Crystal record: MgInAlTe4 (I-4)

This crystal was derived from ZnInAlTe4 (I-4; itself a constructed crystal) by replacing Zn by Mg.

The geometry is from r2SCAN (our DFT code, 500 eV cutoff) under symmetry constraints. Values from the hybrid HSE06 (our DFT code) and PBEsol (our DFT code) follow a separate relaxation.

Computing times, on virtual CPUs of a shared AMD EPYC server
Method | k-points | One run
r2SCAN (our DFT code) | 5×5×5 | 83 s on 1 CPU
PBEsol (our DFT code) | 5×5×5 | 53 s on 1 CPU
SCAN (GPAW) | 5×5×5 | not given
mTASK (VASP) | 5×5×5 | not given
HSE06 (our DFT code) | 5×5×5 | 2.3 min on 4 CPUs
HISS+SOC (our DFT code) | 3×3×3 | 2.8 min on 8 CPUs
One run is the wall time to compute the 7-atom cell from scratch, at fixed geometry with those k-points, plus any analysis of its bands, orbitals and charges, which differs between methods. Semilocal runs correct the energies, forces and stresses of HISS+SOC (our DFT code) for a coarse k-mesh, and a single run's time leaves them out.

Spin-orbit coupling is left out of the properties listed below, though the crystal holds Te.

The crystal is tetragonal (I-4). Its primitive cell in JSON:
{"lattice_angstrom": [[-3.184, 3.184, 6.0126], [3.184, -3.184, 6.0126], [3.184, 3.184, -6.0126]], "species": ["Al", "Mg", "In", "Te", "Te", "Te", "Te"], "fractional": [[0.25, 0.75, 0.5], [0.0, 0.0, 0.0], [0.5, 0.5, 0.0], [0.6133, 0.1128, 0.0061], [0.8872, 0.8933, 0.5005], [0.1067, 0.6072, 0.9939], [0.3928, 0.3867, 0.4995]]}

Mg has 4 Te at 2.81 Å; Al has 4 Te at 2.63 Å; In has 4 Te at 2.81 Å.

Property | r2SCAN | HSE06 | PBEsol
Band gap (eV) | 1.93 | 2.36 | 1.41
Formation energy (eV/atom) | −0.680 | −0.677 | −0.479
Volume per atom (Å³) | 34.83 | 34.75 | 33.44
Mean static permittivity | n/a | n/a | 10.8
Bulk modulus (GPa) | n/a | n/a | 26
Harmonic-mean electron mass (m_e) | 0.384 | n/a | 0.326

In r2SCAN the gap is indirect; the valence edge is mainly Te p; the conduction edge is mainly Te p and In s.

At 0 K, r2SCAN finds no imaginary vibration at the zone centre.